Relaxed surfaces of AlScO3 (P63/mmc)

Miller indices refer to the conventional cell with roughly a = 3.2 Å, c = 11.8 Å. A slab's termination, or an adsorbate's site, needn't be the most stable one. Unless it was free, the lattice is the bulk crystal's, which may come from another functional.

A (21-30) slab with C added as an adsorbate (14 Al, 1 C, 42 O and 14 Sc atoms, net moment 2 μB), relaxed in RPBE with the first 40 atoms held:
71
Lattice="8.5117 0 0 0 12.1711 0 0 0 22.6224" pbc="T T F"
O 4.026 7.358 6.331
O 4.026 10.898 6.331
O 6.716 1.487 6.479
O 6.716 4.598 6.479
Al 3.761 9.128 6.692
Sc 5.42 0.121 6.855
Sc 5.42 5.965 6.855
O 2.063 9.128 6.881
Al 7.173 3.043 7.18
O 7.316 9.128 7.385
O 0.56 7.066 7.674
Al 0.532 9.128 7.685
O 0.56 11.19 7.674
O 3.991 1.285 7.846
O 0.284 3.043 7.814
O 3.991 4.801 7.846
Sc 2.406 6.45 7.794
Sc 2.406 11.807 7.794
Al 4.24 3.043 8.387
O 4.412 9.128 8.421
O 6.064 6.859 8.585
Al 6.155 9.128 8.63
O 6.064 11.398 8.585
O 6.003 3.043 8.764
Sc 8.006 0.017 9.025
Sc 8.006 6.068 9.025
Al 1.185 3.043 9.31
O 1.314 1.017 9.367
O 1.314 5.069 9.367
O 1.197 9.128 9.437
O 3.104 7.173 9.566
O 3.104 11.084 9.566
Al 3.03 9.128 9.654
O 3.06 3.043 9.762
Sc 4.864 0 10.061
Sc 4.864 6.086 10.061
O 6.668 9.128 10.36
Al 6.698 3.043 10.468
O 6.623 1.087 10.556
O 6.623 4.998 10.556
O 0.008 3.025 10.682
O 0.006 7.179 10.69
Al 8.482 9.27 10.726
O 8.48 11.096 10.669
Sc 1.787 6.115 11.147
Sc 1.725 0.1 11.153
O 3.703 9.159 11.377
Al 3.53 3.286 11.476
O 3.642 5.143 11.487
O 3.689 0.364 11.692
O 5.246 2.95 11.692
Al 5.53 9.11 11.795
Sc 7.472 6.341 12.224
O 5.508 7.255 12.157
Al 0.533 3.313 12.406
O 5.852 10.77 12.421
Sc 7.297 0.431 12.494
O 2.226 2.896 12.52
O 0.527 5.139 12.462
O 0.788 9.099 12.464
O 0.658 0.439 12.742
Al 2.655 8.919 12.926
C 8.244 8.396 13.032
O 2.667 7.165 13.093
O 7.584 2.683 13.154
Sc 4.266 5.972 13.258
Al 5.852 2.87 13.442
Sc 4.343 11.757 13.4
O 5.592 1.126 13.868
O 3.266 10.167 13.941
O 5.289 4.48 13.996

A (21-30) slab with C added as an adsorbate (14 Al, 1 C, 42 O and 14 Sc atoms, net moment 2 μB), relaxed in RPBE with the first 40 atoms held:
71
Lattice="8.5117 0 0 0 12.1711 0 0 0 22.6224" pbc="T T F"
O 4.026 7.358 6.331
O 4.026 10.898 6.331
O 6.716 1.487 6.479
O 6.716 4.598 6.479
Al 3.761 9.128 6.692
Sc 5.42 0.121 6.855
Sc 5.42 5.965 6.855
O 2.063 9.128 6.881
Al 7.173 3.043 7.18
O 7.316 9.128 7.385
O 0.56 7.066 7.674
Al 0.532 9.128 7.685
O 0.56 11.19 7.674
O 3.991 1.285 7.846
O 0.284 3.043 7.814
O 3.991 4.801 7.846
Sc 2.406 6.45 7.794
Sc 2.406 11.807 7.794
Al 4.24 3.043 8.387
O 4.412 9.128 8.421
O 6.064 6.859 8.585
Al 6.155 9.128 8.63
O 6.064 11.398 8.585
O 6.003 3.043 8.764
Sc 8.006 0.017 9.025
Sc 8.006 6.068 9.025
Al 1.185 3.043 9.31
O 1.314 1.017 9.367
O 1.314 5.069 9.367
O 1.197 9.128 9.437
O 3.104 7.173 9.566
O 3.104 11.084 9.566
Al 3.03 9.128 9.654
O 3.06 3.043 9.762
Sc 4.864 0 10.061
Sc 4.864 6.086 10.061
O 6.668 9.128 10.36
Al 6.698 3.043 10.468
O 6.623 1.087 10.556
O 6.623 4.998 10.556
O 0.012 3.031 10.67
O 8.406 11.176 10.706
Al 0.041 9.274 10.819
O 8.435 7.113 10.883
Sc 1.739 12.08 11.078
Sc 1.695 6.167 11.256
O 3.785 9.174 11.329
Al 3.614 3.372 11.406
O 3.632 5.161 11.436
O 5.27 2.956 11.638
O 3.688 0.319 11.696
Al 5.532 9.074 11.769
O 5.623 7.259 12.196
Sc 7.275 5.804 12.304
O 1.046 9.422 12.259
Sc 7.307 0.523 12.439
O 0.774 1.07 12.412
Al 0.533 2.981 12.43
O 0.593 4.893 12.474
O 5.961 10.712 12.473
Al 2.629 8.981 12.846
O 2.529 3.016 12.857
O 2.691 7.179 13.017
O 7.485 2.621 13.148
Sc 4.205 5.882 13.302
Al 5.757 2.957 13.432
Sc 4.426 11.679 13.39
O 5.967 4.84 13.639
O 5.587 1.145 13.814
C 3.377 3.634 13.752
O 3.385 10.109 13.952

A (21-30) slab with C added as an adsorbate (14 Al, 1 C, 42 O and 14 Sc atoms), relaxed in RPBE with the first 40 atoms held:
71
Lattice="8.5117 0 0 0 12.1711 0 0 0 22.6224" pbc="T T F"
O 4.026 7.358 6.331
O 4.026 10.898 6.331
O 6.716 1.487 6.479
O 6.716 4.598 6.479
Al 3.761 9.128 6.692
Sc 5.42 0.121 6.855
Sc 5.42 5.965 6.855
O 2.063 9.128 6.881
Al 7.173 3.043 7.18
O 7.316 9.128 7.385
O 0.56 7.066 7.674
Al 0.532 9.128 7.685
O 0.56 11.19 7.674
O 3.991 1.285 7.846
O 0.284 3.043 7.814
O 3.991 4.801 7.846
Sc 2.406 6.45 7.794
Sc 2.406 11.807 7.794
Al 4.24 3.043 8.387
O 4.412 9.128 8.421
O 6.064 6.859 8.585
Al 6.155 9.128 8.63
O 6.064 11.398 8.585
O 6.003 3.043 8.764
Sc 8.006 0.017 9.025
Sc 8.006 6.068 9.025
Al 1.185 3.043 9.31
O 1.314 1.017 9.367
O 1.314 5.069 9.367
O 1.197 9.128 9.437
O 3.104 7.173 9.566
O 3.104 11.084 9.566
Al 3.03 9.128 9.654
O 3.06 3.043 9.762
Sc 4.864 0 10.061
Sc 4.864 6.086 10.061
O 6.668 9.128 10.36
Al 6.698 3.043 10.468
O 6.623 1.087 10.556
O 6.623 4.998 10.556
O 8.303 7.12 10.642
O 0.002 3.045 10.691
Al 0.025 9.027 10.786
O 8.48 11.064 10.848
Sc 1.649 6.312 11.091
Sc 1.84 12.167 11.243
O 3.719 9.114 11.33
Al 3.516 3.472 11.492
O 3.787 0.609 11.614
O 3.603 5.35 11.59
Al 5.472 9.05 11.706
O 5.261 3.102 11.792
O 5.686 7.296 12.095
O 1.024 8.691 12.206
Sc 7.349 12.151 12.173
Al 0.572 2.801 12.417
Sc 7.391 5.748 12.368
O 5.755 10.687 12.405
O 0.506 0.969 12.497
O 2.276 3.048 12.587
O 0.76 5.623 12.643
Al 2.559 9.187 12.849
O 7.651 3.502 13.167
O 2.548 10.933 13.158
Sc 4.284 6.409 13.297
Sc 4.248 11.923 13.343
Al 5.939 3.44 13.5
O 6.164 0.75 13.908
O 5.694 5.151 13.898
O 3.393 8.026 13.87
C 5.232 1.627 14.132

A (21-30) slab (14 Al, 42 O and 14 Sc atoms), relaxed in RPBE with the first 40 atoms held:
70
Lattice="8.5117 0 0 0 12.1711 0 0 0 22.6224" pbc="T T F"
O 4.026 7.358 6.331
O 4.026 10.898 6.331
O 6.716 1.487 6.479
O 6.716 4.598 6.479
Al 3.761 9.128 6.692
Sc 5.42 0.121 6.855
Sc 5.42 5.965 6.855
O 2.063 9.128 6.881
Al 7.173 3.043 7.18
O 7.316 9.128 7.385
O 0.56 7.066 7.674
Al 0.532 9.128 7.685
O 0.56 11.19 7.674
O 3.991 1.285 7.846
O 0.284 3.043 7.814
O 3.991 4.801 7.846
Sc 2.406 6.45 7.794
Sc 2.406 11.807 7.794
Al 4.24 3.043 8.387
O 4.412 9.128 8.421
O 6.064 6.859 8.585
Al 6.155 9.128 8.63
O 6.064 11.398 8.585
O 6.003 3.043 8.764
Sc 8.006 0.017 9.025
Sc 8.006 6.068 9.025
Al 1.185 3.043 9.31
O 1.314 1.017 9.367
O 1.314 5.069 9.367
O 1.197 9.128 9.437
O 3.104 7.173 9.566
O 3.104 11.084 9.566
Al 3.03 9.128 9.654
O 3.06 3.043 9.762
Sc 4.864 0 10.061
Sc 4.864 6.086 10.061
O 6.668 9.128 10.36
Al 6.698 3.043 10.468
O 6.623 1.087 10.556
O 6.623 4.998 10.556
O 0.01 3.03 10.675
O 8.381 11.167 10.689
Al 0.048 9.289 10.814
O 8.42 7.114 10.902
Sc 1.743 12.071 11.086
Sc 1.707 6.137 11.285
O 3.823 9.15 11.328
Al 3.552 3.377 11.462
O 3.708 5.225 11.517
O 3.705 0.242 11.709
O 5.251 2.963 11.657
Al 5.562 9.137 11.799
O 1.084 9.481 12.231
Sc 7.339 5.82 12.261
Sc 7.319 0.441 12.399
Al 0.653 2.897 12.411
O 5.706 7.36 12.381
O 0.718 0.912 12.459
O 0.557 5.013 12.506
O 6.001 10.748 12.505
O 2.389 3.018 12.65
Al 2.644 9.015 12.843
O 2.656 7.219 13.047
O 7.568 2.686 13.135
Sc 4.314 6.138 13.269
Al 5.867 2.905 13.397
Sc 4.43 11.715 13.424
O 5.6 4.679 13.772
O 5.579 1.179 13.856
O 3.441 10.097 13.96

A (11-20) slab (10 Al, 30 O and 10 Sc atoms), relaxed in RPBE:
50
Lattice="5.5722 0 0 0 12.1711 0 0 0 21.3343" pbc="T T F"
O 1.469 1.304 7.177
O 1.469 4.781 7.177
O 4.103 7.39 7.177
O 4.103 10.867 7.177
Sc 0 0 7.501
Sc 0 6.086 7.501
Al 1.857 3.043 7.562
Al 3.715 9.128 7.562
O 3.59 3.043 7.689
O 1.982 9.128 7.689
Sc 2.786 0 9.013
O 4.625 0.983 9.029
O 4.625 5.103 9.029
Sc 2.786 6.086 9.013
O 0.947 7.068 9.029
O 0.947 11.188 9.029
Al 4.64 3.043 9.061
Al 0.933 9.128 9.061
O 0.887 3.043 9.178
O 4.685 9.128 9.178
Sc 0 0 10.667
O 1.937 1.043 10.667
Al 1.908 3.043 10.667
O 3.768 3.043 10.667
O 1.937 5.042 10.667
Sc 0 6.086 10.667
O 3.635 7.129 10.667
O 1.804 9.128 10.667
Al 3.664 9.128 10.667
O 3.635 11.128 10.667
O 0.887 3.043 12.157
O 4.685 9.128 12.157
Sc 2.786 0 12.321
O 4.625 0.983 12.305
Al 4.64 3.043 12.273
O 4.625 5.103 12.305
Sc 2.786 6.086 12.321
O 0.947 7.068 12.305
Al 0.933 9.128 12.273
O 0.947 11.188 12.305
O 3.59 3.043 13.645
O 1.982 9.128 13.645
Sc 0 0 13.833
Al 1.857 3.043 13.772
Sc 0 6.086 13.833
Al 3.715 9.128 13.772
O 1.469 1.304 14.158
O 1.469 4.781 14.158
O 4.103 7.39 14.158
O 4.103 10.867 14.158

A (11-20) slab with C added as an adsorbate (10 Al, 1 C, 30 O and 10 Sc atoms), relaxed in RPBE with the first 30 atoms held:
51
Lattice="5.5722 0 0 0 12.1711 0 0 0 21.3343" pbc="T T F"
O 1.469 1.304 5.927
O 1.469 4.781 5.927
O 4.103 7.39 5.927
O 4.103 10.867 5.927
Sc 0 0 6.251
Al 1.857 3.043 6.312
Sc 0 6.086 6.251
Al 3.715 9.128 6.312
O 3.59 3.043 6.439
O 1.982 9.128 6.439
Sc 2.786 0 7.763
O 4.625 0.983 7.779
Al 4.64 3.043 7.811
O 4.625 5.103 7.779
Sc 2.786 6.086 7.763
O 0.947 7.068 7.779
Al 0.933 9.128 7.811
O 0.947 11.188 7.779
O 0.887 3.043 7.928
O 4.685 9.128 7.928
Sc 0 0 9.417
O 1.937 1.043 9.417
Al 1.908 3.043 9.417
O 3.768 3.043 9.417
O 1.937 5.042 9.417
Sc 0 6.086 9.417
O 3.635 7.129 9.417
O 1.804 9.128 9.417
Al 3.664 9.128 9.417
O 3.635 11.128 9.417
O 4.642 1.095 10.901
O 0.914 3.04 10.934
Al 4.632 3.019 11.013
Al 0.953 8.943 11.036
O 4.711 9.204 10.972
Sc 2.833 12.165 11.013
O 4.645 5.046 11.066
Sc 2.763 5.927 11.111
O 0.916 7.063 11.064
O 0.95 11.467 11.217
O 2.068 9.218 12.305
O 3.522 2.867 12.363
Sc 5.508 0.379 12.601
Al 1.818 3.113 12.578
Sc 0.064 6.028 12.641
Al 3.723 9.594 12.56
O 1.684 4.916 12.769
O 3.867 11.346 12.766
O 3.711 6.934 12.948
C 4.548 7.862 13.283
O 0.997 1.795 13.394

A (11-20) slab with C added as an adsorbate (10 Al, 1 C, 30 O and 10 Sc atoms), relaxed in RPBE with the first 30 atoms held:
51
Lattice="5.5722 0 0 0 12.1711 0 0 0 21.3343" pbc="T T F"
O 1.469 1.304 5.927
O 1.469 4.781 5.927
O 4.103 7.39 5.927
O 4.103 10.867 5.927
Sc 0 0 6.251
Al 1.857 3.043 6.312
Sc 0 6.086 6.251
Al 3.715 9.128 6.312
O 3.59 3.043 6.439
O 1.982 9.128 6.439
Sc 2.786 0 7.763
O 4.625 0.983 7.779
Al 4.64 3.043 7.811
O 4.625 5.103 7.779
Sc 2.786 6.086 7.763
O 0.947 7.068 7.779
Al 0.933 9.128 7.811
O 0.947 11.188 7.779
O 0.887 3.043 7.928
O 4.685 9.128 7.928
Sc 0 0 9.417
O 1.937 1.043 9.417
Al 1.908 3.043 9.417
O 3.768 3.043 9.417
O 1.937 5.042 9.417
Sc 0 6.086 9.417
O 3.635 7.129 9.417
O 1.804 9.128 9.417
Al 3.664 9.128 9.417
O 3.635 11.128 9.417
O 4.778 9.036 10.867
O 4.58 1.036 11.042
O 0.99 3.032 11.004
Al 4.738 3.006 10.954
Al 0.964 9.404 11.003
O 0.862 11.219 11.005
Sc 2.663 0.065 11.061
O 4.543 4.943 11.065
Sc 2.868 6.255 11.072
O 0.95 6.763 11.227
O 2.174 9.154 12.192
O 3.646 2.982 12.472
Al 3.869 8.994 12.503
O 1.626 1.019 12.679
Sc 5.53 5.802 12.656
Sc 5.374 0.09 12.768
O 4.002 7.169 12.768
Al 1.776 2.841 12.86
O 4.489 10.555 13.127
O 1.042 4.336 13.409
C 3.65 2.077 13.523

A (11-20) slab (10 Al, 30 O and 10 Sc atoms), relaxed in RPBE with the first 30 atoms held:
50
Lattice="5.5722 0 0 0 12.1711 0 0 0 21.3343" pbc="T T F"
O 1.469 1.304 5.927
O 1.469 4.781 5.927
O 4.103 7.39 5.927
O 4.103 10.867 5.927
Sc 0 0 6.251
Al 1.857 3.043 6.312
Sc 0 6.086 6.251
Al 3.715 9.128 6.312
O 3.59 3.043 6.439
O 1.982 9.128 6.439
Sc 2.786 0 7.763
O 4.625 0.983 7.779
Al 4.64 3.043 7.811
O 4.625 5.103 7.779
Sc 2.786 6.086 7.763
O 0.947 7.068 7.779
Al 0.933 9.128 7.811
O 0.947 11.188 7.779
O 0.887 3.043 7.928
O 4.685 9.128 7.928
Sc 0 0 9.417
O 1.937 1.043 9.417
Al 1.908 3.043 9.417
O 3.768 3.043 9.417
O 1.937 5.042 9.417
Sc 0 6.086 9.417
O 3.635 7.129 9.417
O 1.804 9.128 9.417
Al 3.664 9.128 9.417
O 3.635 11.128 9.417
O 0.741 3.177 10.838
O 4.832 9.257 10.84
O 4.774 0.995 10.972
O 0.795 7.081 10.973
Sc 2.894 0.021 11.066
Al 4.529 2.926 11.054
Sc 2.679 6.117 11.066
Al 1.046 9.007 11.056
O 4.45 5.165 11.391
O 1.127 11.242 11.398
O 3.162 2.562 12.107
O 2.417 8.625 12.102
Al 1.586 3.216 12.489
Al 3.988 9.291 12.492
Sc 5.556 0.206 12.685
O 1.64 5.035 12.739
Sc 0.017 6.289 12.685
O 3.935 11.113 12.74
O 0.661 1.936 13.307
O 4.915 8.017 13.315
